Relaxed point defects in SnTeGa2 (I-42d)

Each is one defect in a periodic cell, named by the atoms that it adds and removes. Nearby atoms may have rearranged, and its site needn't be the most stable one. Unless it was free, the lattice is the bulk crystal's, which may come from another functional.

One Te vacancy (Ga24Sn12Te11, charge +2), relaxed in r2SCAN+rVV10:
47
Lattice="3.0801 -9.2404 -6.2116 3.0801 9.2404 -6.2116 9.2404 -3.0801 6.2116" pbc="T T T"
Sn 6.08 -3.104 -9.399
Ga 7.884 -1.863 -8.042
Ga 4.412 1.836 -8.022
Ga 4.645 -4.545 -7.761
Te 6.187 -6.156 -6.22
Sn 9.212 -3.051 -6.166
Sn 3.076 3.062 -6.162
Ga 4.536 -7.729 -4.722
Ga 13.953 -4.596 -4.73
Ga 10.665 -1.478 -4.7
Ga 4.55 4.64 -4.698
Ga 7.794 -4.632 -4.641
Ga 4.29 -1.744 -4.404
Ga 8.025 1.754 -4.378
Te 6.191 -9.23 -3.158
Sn 3.149 -6.169 -3.171
Te 12.261 -3.085 -3.184
Sn 9.24 -6.158 -3.1
Te 6.15 -3.125 -3.052
Te 6.138 3.132 -3.067
Te 12.321 3.056 -3.107
Sn 9.237 6.155 -3.111
Sn 9.245 -0.079 -3.037
Sn 3.069 0.074 -3.049
Ga 10.794 -10.888 -1.596
Ga 1.529 -1.463 -1.561
Ga 7.718 -7.614 -1.545
Ga 4.584 -4.766 -1.51
Ga 10.763 -4.711 -1.549
Ga 7.672 -1.465 -1.495
Ga 4.661 1.441 -1.511
Ga 10.784 1.435 -1.533
Ga 7.697 4.77 -1.52
Sn 12.326 -6.173 -0.051
Te 9.257 -9.259 -0.027
Sn 6.18 -6.166 -0.017
Te 3.095 -3.07 -0.02
Te 9.24 -3.094 0.012
Sn 6.195 0.024 0.024
Te 9.232 3.089 -0.025
Ga 10.873 -7.708 1.536
Ga 4.76 -1.544 1.533
Ga 7.598 -4.629 1.576
Ga 10.848 -1.557 1.567
Ga 7.613 1.574 1.566
Te 9.244 0.018 3.097
Sn 9.245 -3.072 6.16

One Te vacancy (Ga24Sn12Te11, charge -2), relaxed in r2SCAN+rVV10:
47
Lattice="3.0801 -9.2404 -6.2116 3.0801 9.2404 -6.2116 9.2404 -3.0801 6.2116" pbc="T T T"
Sn 6.21 -3.044 -9.34
Sn 6.13 3.028 -9.278
Ga 4.663 -4.416 -7.73
Ga 7.064 -1.034 -7.711
Ga 5.152 1.06 -7.684
Sn 8.912 -2.732 -6.34
Sn 3.294 2.788 -6.317
Te 6.233 -6.065 -6.186
Te 6.164 6.083 -6.213
Sn 3.424 -2.726 -6.097
Sn 8.95 2.694 -6.069
Ga 10.711 -1.496 -4.768
Ga 5.122 -0.851 -4.829
Ga 7.257 0.868 -4.772
Ga 4.556 -7.613 -4.686
Ga 13.941 -4.675 -4.724
Ga 4.485 4.505 -4.66
Ga 7.862 -4.429 -4.584
Te 12.333 -3.073 -3.182
Sn 9.2 -0.078 -3.153
Sn 3.149 -0.049 -3.159
Te 6.121 -9.214 -3.135
Sn 9.248 -6.091 -3.05
Te 6.153 3.009 -3.119
Te 12.312 3.041 -3.12
Sn 9.174 6.171 -3.076
Te 6.103 -3.048 -3.034
Ga 10.842 -10.902 -1.59
Ga 1.582 -1.474 -1.572
Ga 10.839 1.286 -1.598
Ga 7.639 -7.568 -1.534
Ga 4.66 -4.848 -1.506
Ga 10.88 -4.714 -1.498
Ga 7.747 -1.529 -1.5
Ga 4.567 1.458 -1.534
Ga 7.486 4.855 -1.544
Te 9.175 3.08 -0.072
Te 9.371 -9.152 -0.049
Sn 0.064 0.003 -0.007
Sn 6.17 0.002 -0.029
Te 9.151 -3.226 0.102
Ga 11.114 -7.545 1.55
Ga 4.699 -1.532 1.53
Ga 7.351 -4.823 1.618
Ga 10.894 -1.588 1.554
Ga 7.551 1.568 1.569
Te 9.274 0.052 3.103

One Te vacancy (Ga24Sn12Te11, charge -3, atomic moments summing to 0.6 μB), loosely relaxed in r2SCAN+rVV10:
47
Lattice="3.0801 -9.2404 -6.2116 3.0801 9.2404 -6.2116 9.2404 -3.0801 6.2116" pbc="T T T"
Sn 6.156 -3.009 -9.255
Te 9.162 -0.028 -9.294
Sn 6.164 3.038 -9.241
Ga 4.595 -4.464 -7.723
Ga 5.27 1.159 -7.508
Ga 6.89 -1.09 -7.445
Sn 8.917 -2.767 -6.316
Sn 3.298 2.867 -6.3
Te 6.207 -6.112 -6.209
Te 6.192 6.106 -6.193
Sn 3.318 -2.827 -6.067
Sn 9.038 2.764 -6.056
Ga 7.132 0.994 -4.97
Ga 5.215 -1.055 -4.941
Ga 13.918 -4.641 -4.673
Ga 10.655 -1.503 -4.714
Ga 4.557 -7.646 -4.649
Ga 7.874 -4.51 -4.616
Ga 4.458 4.593 -4.618
Sn 3.232 -0.132 -3.256
Sn 9.113 0.068 -3.268
Sn 9.265 -6.141 -3.058
Te 6.138 -3.077 -3.074
Te 12.339 -3.011 -3.12
Te 6.141 3.066 -3.129
Te 12.331 3.063 -3.095
Sn 9.201 6.163 -3.096
Ga 10.836 -10.923 -1.571
Ga 7.638 -7.598 -1.55
Ga 7.751 -1.467 -1.585
Ga 1.634 -1.438 -1.577
Ga 10.81 1.279 -1.628
Ga 4.572 1.44 -1.596
Ga 7.491 4.869 -1.559
Ga 4.718 -4.823 -1.5
Ga 10.887 -4.72 -1.526
Sn 6.165 0.002 -0.056
Te 9.18 3.1 -0.06
Te 9.331 -9.201 -0.033
Te 9.198 -3.162 0.031
Sn 0.068 -0.014 0.01
Ga 10.953 -1.608 1.531
Ga 7.566 1.545 1.543
Ga 11.039 -7.621 1.575
Ga 7.453 -4.76 1.571
Ga 4.713 -1.497 1.556
Te 9.276 -0.009 3.075

One Sn vacancy (Ga24Sn11Te12, charge -4), loosely relaxed in r2SCAN+rVV10:
47
Lattice="3.0801 -9.2404 -6.2116 3.0801 9.2404 -6.2116 9.2404 -3.0801 6.2116" pbc="T T T"
Sn 6.129 -2.861 -9.537
Ga 4.604 -4.367 -7.951
Ga 7.72 -1.684 -7.805
Ga 4.597 1.677 -7.829
Te 6.038 -6.117 -6.321
Sn 9.233 -3.114 -6.197
Te 12.359 -0.178 -6.223
Te 6.101 -0.027 -6.192
Sn 3.124 3.129 -6.215
Ga 4.024 -8.2 -5.275
Ga 14.499 -4.12 -5.199
Ga 7.745 -4.699 -4.71
Ga 7.79 1.524 -4.663
Ga 4.575 4.726 -4.682
Ga 10.652 -1.565 -4.606
Ga 4.346 -1.535 -4.583
Sn 3.148 -6.381 -3.332
Te 6.134 -9.22 -3.135
Sn 9.227 -6.192 -3.101
Te 6.116 -3.096 -3.119
Te 12.3 -3.105 -3.109
Sn 9.207 -0.013 -3.078
Te 6.158 3.094 -3.097
Sn 2.887 -0.057 -2.919
Ga 4.574 -4.871 -1.64
Ga 10.787 1.457 -1.574
Ga 7.735 -7.732 -1.53
Ga 10.723 -4.668 -1.544
Ga 7.626 -1.402 -1.508
Ga 4.545 1.461 -1.548
Ga 7.764 4.731 -1.54
Ga 11.354 -11.408 -0.994
Ga 1.165 -1.096 -0.998
Sn 6.191 -6.2 -0.028
Sn 12.254 -6.186 -0.028
Te 3.214 -3.037 0.02
Te 9.202 -3.032 0.047
Te 9.375 3.176 0.005
Sn 6.127 0.084 0.062
Ga 10.831 -7.804 1.546
Ga 7.706 1.617 1.52
Ga 7.545 -4.662 1.623
Ga 10.934 -1.465 1.625
Ga 4.869 -1.54 1.75
Te 9.277 -6.159 3.097
Te 9.197 0.015 3.109
Sn 6.407 -3.028 3.336

One Sn vacancy (Ga24Sn11Te12, charge +2), relaxed in r2SCAN+rVV10:
47
Lattice="3.0801 -9.2404 -6.2116 3.0801 9.2404 -6.2116 9.2404 -3.0801 6.2116" pbc="T T T"
Sn 6.338 -3.142 -9.37
Sn 5.98 3.079 -9.181
Ga 4.585 -4.355 -7.808
Ga 7.663 -1.637 -7.691
Ga 4.493 1.464 -7.729
Te 6.169 -6.056 -6.282
Sn 9.254 -3.083 -6.194
Sn 9.229 3.066 -6.196
Te 6.108 6.172 -6.211
Te 6.062 -0.062 -6.113
Te 12.291 0.013 -6.118
Ga 7.871 1.399 -4.694
Ga 4.64 4.464 -4.665
Ga 7.751 -4.543 -4.604
Ga 10.788 -1.733 -4.564
Ga 4.299 -1.528 -4.442
Ga 4.825 -7.28 -4.325
Te 12.535 -3.267 -3.255
Sn 9.174 6.019 -3.191
Te 6.182 -9.257 -3.107
Sn 9.252 -6.085 -3.128
Te 6.09 -3.053 -3.052
Sn 9.283 -0.155 -3.144
Te 6.225 2.931 -3.115
Te 12.321 3.045 -3.078
Sn 2.776 -0.002 -2.83
Ga 10.339 -10.498 -1.936
Ga 7.736 -7.558 -1.573
Ga 10.83 -4.659 -1.616
Ga 10.78 1.331 -1.63
Ga 4.598 -4.726 -1.524
Ga 7.707 -1.449 -1.525
Ga 4.586 1.386 -1.529
Ga 7.642 4.664 -1.544
Ga 1.083 -1.368 -1.163
Te 9.36 3.088 -0.134
Sn 12.295 -6.073 0.003
Te 9.268 -3.068 -0.001
Sn 12.307 -0.038 0.001
Sn 6.213 0.054 -0.008
Ga 11.661 4.301 0.848
Ga 10.935 -7.655 1.549
Ga 7.682 -4.667 1.515
Ga 4.762 -1.533 1.477
Ga 7.623 1.693 1.483
Ga 10.865 -1.537 1.609
Te 9.22 0.13 3.087

One Sn vacancy (Ga24Sn11Te12, charge -2), relaxed in r2SCAN+rVV10:
47
Lattice="3.0801 -9.2404 -6.2116 3.0801 9.2404 -6.2116 9.2404 -3.0801 6.2116" pbc="T T T"
Sn 6.105 -2.845 -9.513
Ga 4.582 -4.378 -7.956
Ga 7.669 -1.656 -7.77
Ga 4.635 1.688 -7.839
Te 6.161 -6.032 -6.324
Te 12.398 -0.184 -6.265
Sn 9.228 3.048 -6.254
Sn 9.235 -3.076 -6.204
Te 6.066 -0.019 -6.182
Ga 4.536 -8.065 -5.056
Ga 13.899 -4.302 -4.889
Ga 4.516 4.799 -4.772
Ga 7.816 -4.635 -4.655
Ga 10.635 -1.452 -4.694
Ga 7.747 1.554 -4.677
Ga 4.371 -1.587 -4.567
Sn 3.153 -6.356 -3.361
Te 6.104 3.156 -3.167
Te 6.206 -9.258 -3.076
Sn 9.234 -6.196 -3.079
Te 6.146 -3.084 -3.091
Te 12.207 -3.028 -3.089
Sn 9.174 0.018 -3.113
Sn 3.048 0.114 -3.026
Sn 9.405 6.053 -2.973
Ga 4.569 -4.826 -1.664
Ga 10.805 1.468 -1.67
Ga 7.671 4.699 -1.57
Ga 7.766 -7.7 -1.479
Ga 10.724 -4.704 -1.51
Ga 7.679 -1.41 -1.496
Ga 4.659 1.522 -1.541
Ga 1.373 -0.433 -1.03
Ga 11.175 6.048 -0.925
Sn 12.354 0.086 -0.075
Sn 12.271 -6.204 -0.015
Te 3.121 -2.92 -0.019
Te 9.217 3.036 -0.046
Te 9.233 -3.046 0.062
Sn 6.164 0.053 0.062
Ga 10.806 -7.81 1.5
Ga 7.603 -4.75 1.586
Ga 10.935 -1.394 1.561
Ga 7.674 1.513 1.627
Ga 4.867 -1.551 1.702
Te 9.34 -6.146 3.096
Te 9.232 -0.054 3.159

One Sn vacancy (Ga24Sn11Te12, charge -3, atomic moments summing to 0.6 μB), relaxed in r2SCAN+rVV10:
47
Lattice="3.0801 -9.2404 -6.2116 3.0801 9.2404 -6.2116 9.2404 -3.0801 6.2116" pbc="T T T"
Sn 6.137 -2.87 -9.529
Ga 4.599 -4.378 -7.957
Ga 7.717 -1.683 -7.797
Ga 4.598 1.642 -7.824
Te 6.03 -6.11 -6.31
Sn 9.239 -3.118 -6.191
Te 12.365 -0.175 -6.213
Te 6.099 -0.04 -6.187
Sn 3.115 3.122 -6.221
Ga 4.052 -8.207 -5.272
Ga 14.496 -4.127 -5.219
Ga 7.738 -4.696 -4.71
Ga 7.78 1.521 -4.672
Ga 4.575 4.707 -4.695
Ga 4.354 -1.555 -4.58
Ga 10.672 -1.582 -4.603
Sn 3.121 -6.369 -3.314
Te 6.118 -9.211 -3.124
Sn 9.223 -6.187 -3.103
Te 6.123 -3.097 -3.115
Te 12.317 -3.127 -3.104
Sn 9.208 -0.018 -3.09
Te 6.158 3.101 -3.107
Sn 2.918 -0.03 -2.931
Ga 4.577 -4.858 -1.649
Ga 10.78 1.454 -1.584
Ga 7.735 -7.723 -1.534
Ga 10.711 -4.671 -1.541
Ga 7.634 -1.41 -1.512
Ga 4.555 1.483 -1.537
Ga 7.764 4.716 -1.534
Ga 11.288 -11.427 -1.007
Ga 1.233 -1.047 -1.014
Sn 6.188 -6.198 -0.021
Sn 12.258 -6.181 -0.034
Te 3.193 -3.025 0.026
Te 9.381 3.167 0.014
Te 9.203 -3.035 0.052
Sn 6.146 0.092 0.051
Ga 10.83 -7.775 1.54
Ga 7.707 1.613 1.537
Ga 7.55 -4.664 1.623
Ga 10.926 -1.47 1.617
Ga 4.849 -1.505 1.728
Te 9.286 -6.137 3.138
Te 9.197 -0.006 3.125
Sn 6.372 -3.033 3.316

One Sn vacancy (Ga24Sn11Te12, charge +1, atomic moments summing to 0.5 μB), relaxed in r2SCAN+rVV10:
47
Lattice="3.0801 -9.2404 -6.2116 3.0801 9.2404 -6.2116 9.2404 -3.0801 6.2116" pbc="T T T"
Sn 6.228 -3.044 -9.497
Te 9.25 -0.07 -9.342
Sn 5.988 3.038 -9.213
Ga 4.602 -4.337 -7.85
Ga 7.639 -1.73 -7.731
Ga 4.497 1.467 -7.717
Te 6.15 -6.08 -6.288
Sn 9.261 -3.109 -6.203
Sn 9.236 3.019 -6.23
Sn 3.092 3.059 -6.196
Te 6.083 -0.086 -6.136
Te 12.278 -0.034 -6.149
Ga 14.665 -4.414 -5.25
Ga 7.837 1.419 -4.685
Ga 4.634 4.546 -4.667
Ga 7.76 -4.575 -4.616
Ga 10.728 -1.698 -4.554
Ga 4.313 -1.531 -4.479
Ga 4.772 -7.39 -4.392
Te 12.449 -3.24 -3.211
Sn 9.185 5.965 -3.17
Sn 9.256 -6.105 -3.118
Te 6.1 -3.066 -3.07
Sn 9.263 -0.101 -3.112
Te 6.205 2.97 -3.113
Te 12.353 3.03 -3.088
Sn 2.806 -0.036 -2.849
Ga 10.435 -10.64 -1.859
Ga 7.736 -7.616 -1.608
Ga 4.611 -4.756 -1.55
Ga 10.782 -4.648 -1.572
Ga 10.796 1.363 -1.595
Ga 7.698 -1.45 -1.521
Ga 4.585 1.383 -1.546
Ga 7.687 4.606 -1.491
Ga 1.079 -1.339 -1.154
Te 9.45 3.139 -0.057
Sn 12.288 -6.099 -0.011
Te 3.089 -3.067 -0.015
Te 9.243 -3.063 0.038
Sn 6.227 0.076 -0.002
Ga 10.918 -7.699 1.524
Ga 7.667 -4.725 1.515
Ga 4.814 -1.54 1.498
Ga 7.663 1.709 1.482
Ga 10.897 -1.529 1.625
Te 9.217 0.097 3.104

One Ga vacancy (Ga23Sn12Te12, charge -3), loosely relaxed in r2SCAN+rVV10:
47
Lattice="3.0801 -9.2404 -6.2116 3.0801 9.2404 -6.2116 9.2404 -3.0801 6.2116" pbc="T T T"
Sn 6.137 -3.029 -9.349
Ga 4.693 1.741 -7.876
Ga 4.651 -4.495 -7.769
Ga 7.753 -1.644 -7.811
Te 6.083 -6.192 -6.226
Sn 9.227 -3.096 -6.221
Te 6.15 -0.011 -6.23
Te 12.29 -0.04 -6.248
Sn 3.131 3.099 -6.25
Sn 3.357 -8.802 -5.802
Ga 7.762 -4.684 -4.743
Ga 14.054 -4.469 -4.733
Ga 10.653 -1.557 -4.661
Ga 7.819 1.535 -4.688
Ga 4.522 4.692 -4.684
Ga 4.473 -1.543 -4.65
Sn 3.278 -6.527 -3.494
Te 6.061 -9.205 -3.185
Sn 9.194 -6.188 -3.117
Te 6.137 -3.121 -3.138
Te 12.278 -3.085 -3.088
Sn 9.222 -0.012 -3.102
Te 6.157 3.096 -3.126
Sn 3.044 -0.037 -3.031
Ga 4.47 -4.887 -1.711
Ga 7.629 -7.698 -1.61
Ga 7.645 -1.437 -1.554
Ga 10.79 1.441 -1.572
Ga 7.717 4.735 -1.558
Ga 10.75 -4.763 -1.548
Ga 4.578 1.496 -1.534
Ga 10.9 -11.017 -1.421
Ga 1.408 -1.311 -1.33
Sn 6.134 -6.16 -0.089
Sn 12.283 -6.204 0.017
Te 3.145 -3.058 -0.005
Te 9.233 -3.069 0.002
Sn 6.122 0.02 0.012
Te 9.275 3.109 -0.004
Ga 7.555 -4.659 1.529
Ga 7.612 1.551 1.544
Ga 10.901 -7.814 1.629
Ga 10.95 -1.528 1.567
Ga 4.722 -1.505 1.665
Te 9.235 -6.136 3.102
Sn 6.229 -3.075 3.141
Te 9.244 0 3.095

One Ga vacancy (Ga23Sn12Te12, charge -2, atomic moments summing to 0.6 μB), loosely relaxed in r2SCAN+rVV10:
47
Lattice="3.0801 -9.2404 -6.2116 3.0801 9.2404 -6.2116 9.2404 -3.0801 6.2116" pbc="T T T"
Te 9.148 0.024 -9.382
Sn 6.138 -3.027 -9.346
Ga 4.668 -4.522 -7.784
Ga 7.755 -1.65 -7.806
Ga 4.644 1.655 -7.826
Te 6.078 -6.206 -6.222
Sn 9.23 -3.098 -6.218
Te 6.147 -0.029 -6.222
Te 12.276 -0.037 -6.239
Sn 3.117 3.105 -6.241
Sn 3.308 -8.781 -5.772
Ga 7.771 -4.701 -4.757
Ga 14.034 -4.474 -4.707
Ga 10.637 -1.55 -4.65
Ga 7.783 1.543 -4.676
Ga 4.516 4.692 -4.688
Ga 4.47 -1.565 -4.645
Sn 3.129 -6.519 -3.454
Sn 9.191 -6.198 -3.123
Te 6.158 -3.123 -3.149
Te 12.248 -3.099 -3.081
Sn 3.078 0.007 -3.059
Sn 9.211 0.006 -3.103
Te 6.151 3.122 -3.127
Ga 4.569 -4.927 -1.761
Ga 7.638 -7.706 -1.615
Ga 10.793 1.449 -1.577
Ga 7.72 4.741 -1.556
Ga 10.726 -4.771 -1.548
Ga 7.651 -1.436 -1.548
Ga 4.601 1.511 -1.533
Ga 10.885 -10.988 -1.429
Ga 1.527 -1.253 -1.305
Sn 6.157 -6.193 -0.064
Sn 12.309 -6.196 -0.02
Te 3.15 -3.108 -0.043
Te 9.23 -3.074 -0.001
Sn 6.135 0.029 0.006
Te 9.287 3.117 -0.009
Ga 7.57 -4.654 1.538
Ga 7.624 1.557 1.544
Ga 10.879 -7.765 1.554
Ga 4.722 -1.506 1.632
Ga 10.926 -1.525 1.553
Sn 6.226 -3.074 3.134
Te 9.243 0 3.095
Te 9.279 -6.101 3.161

One interstitial Te atom (Ga24Sn12Te13, charge -2), loosely relaxed in r2SCAN+rVV10:
49
Lattice="3.0801 -9.2404 -6.2116 3.0801 9.2404 -6.2116 9.2404 -3.0801 6.2116" pbc="T T T"
Sn 6.192 -3.074 -9.256
Sn 6.119 3.039 -9.261
Ga 7.752 -1.631 -7.741
Ga 4.531 1.67 -7.656
Ga 4.863 -4.421 -7.443
Sn 9.32 -3.09 -6.246
Te 6.133 -0.021 -6.198
Te 6.065 5.948 -6.17
Te 6.306 -6.172 -6.07
Sn 3.231 -3.049 -6.002
Ga 10.694 -1.521 -4.67
Ga 7.798 1.518 -4.726
Ga 4.32 4.511 -4.676
Ga 4.507 -7.698 -4.613
Ga 7.951 -4.635 -4.59
Ga 14.042 -4.58 -4.609
Ga 4.423 -1.345 -4.41
Sn 9.412 -6.339 -3.263
Te 6.156 -3.187 -3.234
Te 6.283 3.247 -3.228
Te 12.346 -3.088 -3.11
Sn 9.279 0.06 -3.138
Te 6.175 -9.192 -3.047
Sn 3.206 0.482 -2.896
Te 12.396 -8.859 -2.705
Ga 11.043 -5.062 -1.7
Ga 7.929 -1.679 -1.716
Ga 7.9 5.008 -1.736
Ga 7.825 -7.58 -1.573
Ga 4.661 -4.802 -1.553
Ga 11.028 -10.764 -1.513
Ga 1.739 -1.377 -1.541
Ga 10.804 1.449 -1.479
Ga 5.179 1.815 -1.251
Sn 5.366 -0.813 -0.923
Te 9.371 -3.525 -0.291
Te 9.313 3.307 -0.146
Te 9.308 -9.253 0.027
Sn 6.231 -6.21 -0.014
Sn 0.102 -0.037 0.013
Sn 12.061 -0.198 0.167
Ga 6.962 2.042 0.528
Te 7.915 -0.421 0.706
Ga 7.657 -4.636 1.507
Ga 4.637 -1.521 1.492
Ga 10.899 -7.693 1.607
Ga 10.399 -1.684 1.755
Sn 6.42 -2.805 2.946
Te 9.304 -6.119 3.149

One interstitial Te atom (Ga24Sn12Te13, charge -1, atomic moments summing to 0.5 μB), loosely relaxed in r2SCAN+rVV10:
49
Lattice="3.0801 -9.2404 -6.2116 3.0801 9.2404 -6.2116 9.2404 -3.0801 6.2116" pbc="T T T"
Te 9.242 0.023 -9.274
Sn 6.13 3.039 -9.277
Sn 6.172 -3.068 -9.244
Ga 7.743 -1.633 -7.736
Ga 4.552 1.636 -7.705
Ga 4.87 -4.449 -7.448
Sn 9.291 -3.093 -6.227
Te 6.144 -0.004 -6.195
Te 6.063 5.965 -6.193
Sn 3.127 9.169 -6.182
Te 6.269 -6.164 -6.026
Sn 3.249 -3.075 -6.01
Ga 10.703 -1.522 -4.684
Ga 7.807 1.543 -4.725
Ga 4.481 -7.738 -4.612
Ga 13.98 -4.633 -4.615
Ga 4.352 4.556 -4.645
Ga 7.91 -4.603 -4.547
Ga 4.469 -1.362 -4.448
Sn 9.372 -6.343 -3.279
Sn 9.313 0.087 -3.164
Te 6.279 3.26 -3.223
Te 6.193 -3.11 -3.111
Te 12.326 -3.107 -3.108
Sn 3.165 0.363 -2.903
Ga 11.028 -5.09 -1.685
Ga 8.081 -1.657 -1.663
Ga 7.876 4.985 -1.69
Ga 7.813 -7.607 -1.588
Ga 11.001 -10.797 -1.511
Ga 4.659 -4.811 -1.542
Ga 1.679 -1.401 -1.513
Ga 10.803 1.52 -1.534
Ga 5.013 1.829 -1.357
Sn 5.407 -0.761 -0.892
Te 9.5 -3.46 -0.165
Te 9.237 3.235 -0.136
Te 9.315 -9.259 0.006
Sn 6.258 -6.198 -0.018
Sn 12.165 -0.067 0.045
Ga 6.851 1.946 0.5
Te 7.894 -0.47 0.741
Ga 7.67 -4.599 1.491
Ga 4.62 -1.556 1.497
Ga 10.903 -7.707 1.594
Ga 10.633 -1.451 1.709
Sn 6.38 -2.843 2.972
Te 9.307 -6.104 3.113
Te 9.341 0.32 3.5

One interstitial Te atom (Ga24Sn12Te13, charge -3, atomic moments summing to 0.6 μB), loosely relaxed in r2SCAN+rVV10:
49
Lattice="3.0801 -9.2404 -6.2116 3.0801 9.2404 -6.2116 9.2404 -3.0801 6.2116" pbc="T T T"
Sn 6.13 2.968 -9.306
Sn 6.218 -3.106 -9.217
Ga 7.781 -1.63 -7.729
Ga 4.579 1.622 -7.647
Ga 4.897 -4.435 -7.369
Sn 9.317 -3.115 -6.212
Te 12.368 -0.071 -6.184
Te 6.073 5.947 -6.219
Te 6.392 -6.234 -6.101
Te 6.131 -0.063 -6.141
Sn 3.254 -3.033 -5.956
Ga 7.86 1.485 -4.73
Ga 4.362 4.522 -4.676
Ga 4.566 -7.752 -4.649
Ga 14.111 -4.558 -4.55
Ga 10.678 -1.541 -4.63
Ga 7.927 -4.666 -4.548
Ga 4.27 -1.306 -4.284
Te 6.067 -3.252 -3.288
Sn 9.446 -6.299 -3.178
Te 6.311 3.225 -3.241
Te 6.241 -9.267 -3.121
Te 12.34 -3.115 -3.075
Sn 9.205 -0.03 -3.079
Te 12.307 3.002 -3.132
Sn 2.926 0.518 -2.869
Te 12.337 -8.776 -2.581
Ga 7.89 5.031 -1.754
Ga 7.595 -1.551 -1.674
Ga 7.822 -7.639 -1.603
Ga 11.006 -5.014 -1.582
Ga 4.633 -4.844 -1.6
Ga 1.649 -1.497 -1.645
Ga 11.047 -10.808 -1.528
Ga 10.79 1.375 -1.516
Sn 5.125 -0.565 -1.185
Ga 5.565 1.966 -1.005
Te 9.282 -3.427 -0.323
Te 9.442 3.393 -0.188
Sn 6.226 -6.229 -0.062
Sn 0.137 -0.086 -0.008
Sn 12.122 -0.187 0.144
Ga 7.256 2.172 0.721
Te 7.925 -0.373 0.769
Ga 4.818 -1.487 1.279
Ga 7.666 -4.661 1.452
Ga 10.913 -7.75 1.568
Ga 10.284 -1.526 1.629
Sn 6.43 -2.832 2.902

One interstitial Sn atom (Ga24Sn13Te12, charge +2), relaxed in r2SCAN+rVV10:
49
Lattice="3.0801 -9.2404 -6.2116 3.0801 9.2404 -6.2116 9.2404 -3.0801 6.2116" pbc="T T T"
Sn 6.171 -3.035 -9.284
Sn 6.146 3.06 -9.311
Ga 4.62 1.594 -7.791
Ga 4.689 -4.474 -7.708
Ga 7.721 -1.616 -7.749
Sn 3.105 -9.218 -6.177
Te 6.183 -6.163 -6.197
Sn 3.093 -3.083 -6.208
Sn 9.236 -3.058 -6.202
Te 6.179 0.023 -6.204
Te 12.327 -0.013 -6.2
Sn 3.184 3.132 -6.227
Ga 7.811 -4.615 -4.671
Ga 10.693 -1.559 -4.652
Ga 4.534 -1.535 -4.692
Ga 4.537 -7.69 -4.628
Ga 13.989 -4.592 -4.625
Ga 7.781 1.596 -4.637
Ga 4.528 4.702 -4.616
Ga 10.533 -7.585 -4.523
Te 6.065 -3.168 -3.173
Sn 9.245 0.02 -3.154
Te 6.172 -9.237 -3.104
Te 12.304 -3.09 -3.101
Te 6.168 3.147 -3.097
Sn 9.118 -6.071 -2.978
Sn 3.243 -0.071 -2.987
Ga 7.539 -1.501 -1.715
Ga 10.968 1.551 -1.738
Ga 10.798 -10.899 -1.515
Ga 7.67 -7.652 -1.501
Ga 4.581 -4.778 -1.513
Ga 10.82 -4.737 -1.542
Ga 1.568 -1.406 -1.492
Ga 4.687 1.535 -1.547
Ga 7.697 4.788 -1.548
Sn 6.176 -6.161 0.008
Te 3.099 -3.079 0.014
Te 9.263 -3.101 -0.007
Sn 6.109 -0.004 0.024
Sn 9.269 0.018 0.032
Te 9.261 3.145 -0.008
Ga 10.925 -7.73 1.523
Ga 7.581 -4.593 1.539
Ga 4.718 -1.575 1.605
Ga 11.085 -1.605 1.687
Te 9.364 -6.047 2.993
Sn 6.202 -3.072 3.126
Te 9.285 0.037 3.226

One interstitial Sn atom (Ga24Sn13Te12, charge +4), relaxed in r2SCAN+rVV10:
49
Lattice="3.0801 -9.2404 -6.2116 3.0801 9.2404 -6.2116 9.2404 -3.0801 6.2116" pbc="T T T"
Sn 6.049 -3.08 -9.531
Sn 6.203 2.968 -9.351
Ga 7.786 -1.8 -8.057
Ga 4.467 1.535 -7.995
Ga 4.697 -4.581 -7.876
Sn 5.334 -0.825 -6.918
Te 6.208 -6.079 -6.214
Sn 9.174 -2.847 -6.153
Sn 9.351 2.977 -6.141
Ga 13.9 -4.475 -4.768
Ga 10.645 -1.181 -4.834
Ga 4.578 4.626 -4.781
Ga 4.618 -7.689 -4.725
Ga 7.894 -4.595 -4.681
Ga 7.868 2.008 -4.27
Ga 4.258 -2.133 -4.151
Te 6.014 -0.009 -4.242
Te 12.09 -2.983 -3.351
Te 6.191 -9.241 -3.169
Sn 9.268 -6.224 -3.169
Sn 3.068 0.09 -3.092
Sn 9.262 0.085 -3.036
Te 6.178 -3.453 -2.885
Te 6.099 3.419 -2.88
Ga 10.91 -10.894 -1.674
Ga 10.695 -4.642 -1.658
Ga 7.638 -1.489 -1.652
Ga 7.742 -7.635 -1.587
Ga 1.573 -1.577 -1.516
Ga 4.661 1.522 -1.502
Ga 10.832 1.59 -1.535
Ga 4.555 -5.003 -1.376
Ga 7.739 4.962 -1.424
Sn 12.41 -6.069 -0.218
Te 9.408 -9.195 -0.126
Sn 6.224 0.022 -0.066
Sn 12.352 -0.033 -0.091
Sn 0.108 0.052 -0.07
Te 3.182 -3.117 -0.002
Te 9.231 -3.071 -0.047
Te 9.251 3.177 -0.045
Ga 10.895 -1.561 1.429
Ga 10.988 -7.692 1.54
Ga 7.625 -4.583 1.548
Ga 4.817 -1.499 1.517
Ga 7.67 1.548 1.482
Te 9.312 -6.145 3.018
Te 9.306 -0.005 2.999
Sn 6.188 -3.039 3.092
